Relaxed structures: amorphous Si79B21 oxynitride with 11% N

A learned potential made each cell by melting and quenching, and DFT then relaxed it at 0 K.

A cell of the glass, with its volume free (B7N7O56Si28), relaxed in r2SCAN+rVV10:
98
Lattice="11.1983 0 0 0 11.1983 0 0 0 11.1983" pbc="T T T"
Si 5.5 0.268 0.019
Si 10.233 6.793 0.327
O 7.833 4.654 0.439
O 2.674 1.016 0.581
Si 0.731 9.243 0.795
O 5.169 10.126 0.876
O 5.189 1.506 1.053
O 11.156 7.845 1.143
O 2.237 8.836 1.159
O 8.944 10.648 1.299
B 8.795 4.8 1.401
O 9.408 6.029 1.477
O 0.272 10.617 1.554
Si 3.721 1.333 1.793
B 4.481 10.027 2.043
O 9.171 3.797 2.252
Si 10.122 11.009 2.402
O 3.203 2.696 2.465
O 4.277 8.757 2.545
Si 2.708 8.38 2.662
N 3.875 11.133 2.78
O 9.783 1.316 2.897
O 0.934 4.838 3.159
O 2.413 6.889 3.184
Si 9.458 2.804 3.503
O 4.129 4.885 3.683
O 11.191 7.533 3.729
O 10.303 10.042 3.69
N 1.935 9.405 3.824
Si 3.598 3.382 3.866
Si 1.042 6.312 3.88
O 5.185 7.209 4.24
Si 0.291 9.053 4.23
Si 3.154 10.547 4.28
O 4.873 2.536 4.4
O 8.178 2.987 4.488
O 10.73 3.099 4.487
Si 0.827 4.043 4.612
O 6.692 9.591 4.631
Si 5.025 5.699 4.766
O 6.501 5.047 4.893
O 2.373 0.546 5.026
N 2.284 3.196 4.996
Si 5.521 8.511 5.118
B 5.807 10.573 5.063
N 4.471 9.911 5.189
O 6.201 0.604 5.435
N 0.754 5.569 5.452
Si 7.447 3.934 5.598
Si 5.41 1.954 5.816
O 0.127 8.942 5.816
Si 2.545 1.826 6.003
O 4.182 5.686 6.142
O 6.467 2.972 6.478
O 5.965 7.903 6.534
O 8.501 4.667 6.568
O 4.046 1.751 6.666
B 0.721 5.874 6.889
Si 11.087 9.779 7.132
O 9.926 10.895 7.073
O 8.412 7.256 7.217
O 1.539 1.688 7.266
O 1.895 6.346 7.471
O 1.251 10.527 7.519
Si 3.423 5.774 7.559
Si 9.029 5.814 7.607
Si 7.12 8.234 7.648
N 10.764 5.598 7.78
N 7.431 9.835 7.785
Si 8.577 10.917 7.986
B 1.547 0.543 8.051
O 3.334 4.242 8.07
O 10.595 8.705 8.243
O 8.48 1.292 8.342
O 4.293 6.634 8.615
O 6.47 7.543 8.997
B 2.618 3.715 9.1
O 8.467 5.515 9.125
B 5.557 6.552 9.157
O 10.085 3.388 9.255
Si 11.061 4.715 9.262
O 1.88 0.591 9.356
O 1.347 4.118 9.357
Si 8.819 2.406 9.472
O 7.426 3.215 9.594
Si 10.222 9.027 9.754
O 9.245 10.397 9.778
O 3.233 2.787 9.877
O 5.916 5.42 9.88
O 4.487 0.455 9.965
Si 7.38 4.762 10.078
Si 3.067 1.233 10.223
O 0.416 9.477 10.434
O 9.453 7.83 10.501
O 10.92 5.651 10.601
O 7.021 0.131 10.75
O 9.178 1.571 10.846
Si 8.581 0.092 11.068

A cell of the glass, with its volume free (B9N7O59Si28), relaxed in r2SCAN+rVV10:
103
Lattice="11.3305 0 0 0 11.3305 0 0 0 11.3305" pbc="T T T"
Si 0.829 3.052 0.016
N 0.802 8.824 0.085
O 8.477 1.329 0.25
Si 10.003 0.922 0.461
O 11.002 2.149 0.739
O 6.511 2.592 0.722
B 4.251 9.965 0.756
Si 1.729 10.011 0.926
O 2.084 3.237 0.973
O 5.208 10.714 1.348
Si 7.974 6.11 1.385
O 6.726 5.117 1.541
O 3.148 9.517 1.471
Si 5.962 3.716 1.757
O 4.374 4.001 1.755
O 9.35 5.408 1.899
O 9.981 0.476 2.248
Si 2.836 3.97 2.212
O 0.823 10.478 2.165
O 7.745 7.441 2.27
O 9.768 9.158 2.38
O 9.251 3.121 2.533
B 9.909 4.349 2.535
O 2.06 5.395 2.619
O 7.395 10.107 2.552
Si 10.734 10.35 2.847
Si 5.834 10.483 2.83
Si 8.249 8.8 2.944
O 6.278 3.11 3.212
O 11.07 4.44 3.198
Si 9.501 1.753 3.337
O 5.145 9.212 3.501
O 5.709 0.528 3.714
N 2.312 3.308 3.732
Si 1.22 4.641 3.841
O 8.109 1.243 3.896
Si 6.604 1.823 4.094
O 10.914 10.365 4.411
O 10.578 1.819 4.522
O 8.262 8.66 4.541
O 3.096 1.194 4.598
B 2.788 2.498 4.821
Si 4.406 8.97 4.962
O 3.425 10.294 5.047
N 3.796 7.492 5.239
B 3.677 0.235 5.404
O 0.892 5.053 5.369
O 6.525 2.464 5.577
Si 8.602 8.188 6.043
O 5.614 9.426 6.003
Si 11.017 10.079 6.001
O 2.875 2.997 6.095
O 8.297 6.579 6.091
Si 10.438 1.741 6.168
O 10.092 8.792 6.332
O 4.444 0.578 6.501
O 4.468 5.047 6.455
O 1.178 9.757 6.537
O 10.635 0.203 6.639
O 8.933 2.103 6.579
Si 4.108 6.663 6.608
O 0.144 2.846 6.748
Si 0.136 4.501 6.712
O 9.903 4.828 6.739
Si 7.423 2.503 6.923
Si 3.747 3.808 7.185
O 7.717 8.771 7.248
Si 8.565 5.513 7.294
Si 6.098 8.687 7.337
O 5.437 7.217 7.466
O 2.773 6.651 7.644
N 7.55 4.108 7.702
Si 5.077 1.227 7.83
O 6.726 1.345 7.844
O 0.748 5.364 7.933
O 4.713 2.789 7.96
B 2.126 5.539 8.048
Si 1.569 9.892 8.093
O 2.794 4.379 8.361
O 3.089 9.5 8.453
O 1.405 0.099 8.62
O 8.678 6.406 8.649
O 5.751 9.51 8.675
O 0.338 9.166 8.892
O 4.503 0.394 9.1
B 7.671 3.775 9.053
Si 4.389 10.109 9.25
Si 1.033 0.548 10.111
O 1.158 2.14 10.054
Si 9.193 7.014 10.061
N 7.923 3.274 10.195
O 9.456 8.651 10.206
O 10.643 6.45 10.326
Si 10.881 9.423 10.291
B 0.409 5.71 10.686
N 10.786 11.159 10.693
O 4.284 9.649 10.775
O 0.124 4.394 10.898
N 1.663 6.357 10.867
O 8.124 6.575 11.18
B 1.341 7.578 11.155
B 7.627 2.423 11.264
O 2.027 11.266 11.25

A cell of the glass, with its volume free (B7N7O56Si28), relaxed in r2SCAN+rVV10:
98
Lattice="11.0625 0 0 0 11.0625 0 0 0 11.0625" pbc="T T T"
O 0.386 8.687 0.127
Si 2.085 0.761 0.425
B 5.052 4.168 0.539
O 6.078 5.055 0.509
Si 1.682 9.469 0.716
O 6.01 10.666 0.729
O 3.378 1.391 1.171
O 8.547 5.327 1.321
O 2.732 8.479 1.415
Si 1.168 4.619 1.461
O 1.233 10.88 1.495
O 10.654 4.225 1.602
O 6.775 7.31 1.566
O 4.624 3.675 1.734
Si 7.005 5.69 1.673
B 6.92 10.797 1.75
O 7.834 9.778 1.906
B 9.403 4.457 1.968
N 1.597 6.059 2.013
Si 3.437 2.652 2.189
O 1.993 3.351 2.164
Si 2.622 7.194 2.47
O 6.895 0.79 2.613
Si 7.444 8.362 2.566
O 4.168 6.659 2.892
O 8.884 3.744 3.033
O 8.763 7.646 3.171
N 6.59 5.198 3.3
O 3.904 2.167 3.675
O 2.083 8.045 3.782
O 9.195 0.735 3.91
Si 5.052 5.774 3.914
O 6.498 8.807 3.853
O 0.113 9.958 3.925
Si 7.613 1.071 4.065
Si 7.742 4.133 4.094
B 9.356 7.941 4.358
Si 0.79 8.586 4.522
Si 10.55 0.225 4.629
O 4.214 4.586 4.626
O 10.623 7.533 4.568
O 0.569 1.435 4.656
N 7.174 2.599 4.684
Si 3.983 3.043 5.041
O 5.443 6.743 5.187
Si 7.21 9.414 5.173
O 7.09 11.009 5.179
O 8.661 8.712 5.3
O 8.431 4.817 5.433
O 2.637 0.24 5.645
O 4.043 9.079 5.565
O 2.559 2.864 5.796
Si 1.654 1.529 5.871
B 6.522 2.762 6.009
O 5.166 2.613 6.099
Si 4.918 7.873 6.147
N 1.374 8.884 6.109
O 10.232 10.824 6.173
Si 2.782 9.836 6.268
O 6.344 8.812 6.569
O 9.959 2.984 6.8
Si 8.707 4.035 6.855
O 7.283 3.211 7.072
O 10.521 7.164 7.193
N 0.805 1.43 7.366
O 4.381 7.253 7.495
Si 0.699 8.191 7.5
Si 10.87 0.027 7.652
B 10.972 2.608 7.672
O 3.033 10.004 7.842
O 8.176 10.024 7.862
O 9.034 5.119 8.025
O 7.874 7.341 7.98
Si 7.205 8.769 8.092
Si 9.36 6.688 8.225
O 1.821 7.304 8.301
N 0.097 9.521 8.454
O 9.787 0.786 8.649
O 0.111 3.35 8.787
Si 3.364 7.125 8.772
O 2.709 3.578 8.915
Si 8.631 10.897 9.193
O 3.695 5.718 9.428
Si 3.464 9.948 9.392
O 6.447 9.09 9.477
O 4.741 10.954 9.482
B 3.629 4.359 9.574
O 9.871 7.352 9.628
O 3.766 8.373 9.716
O 7.315 0.537 9.78
Si 1.372 3.275 9.808
Si 10.461 8.859 9.938
Si 6.113 10.575 10.192
O 9.225 9.864 10.298
O 4.458 3.734 10.451
N 2.397 10.436 10.543
O 1.312 1.853 10.591
O 1.38 4.449 10.891
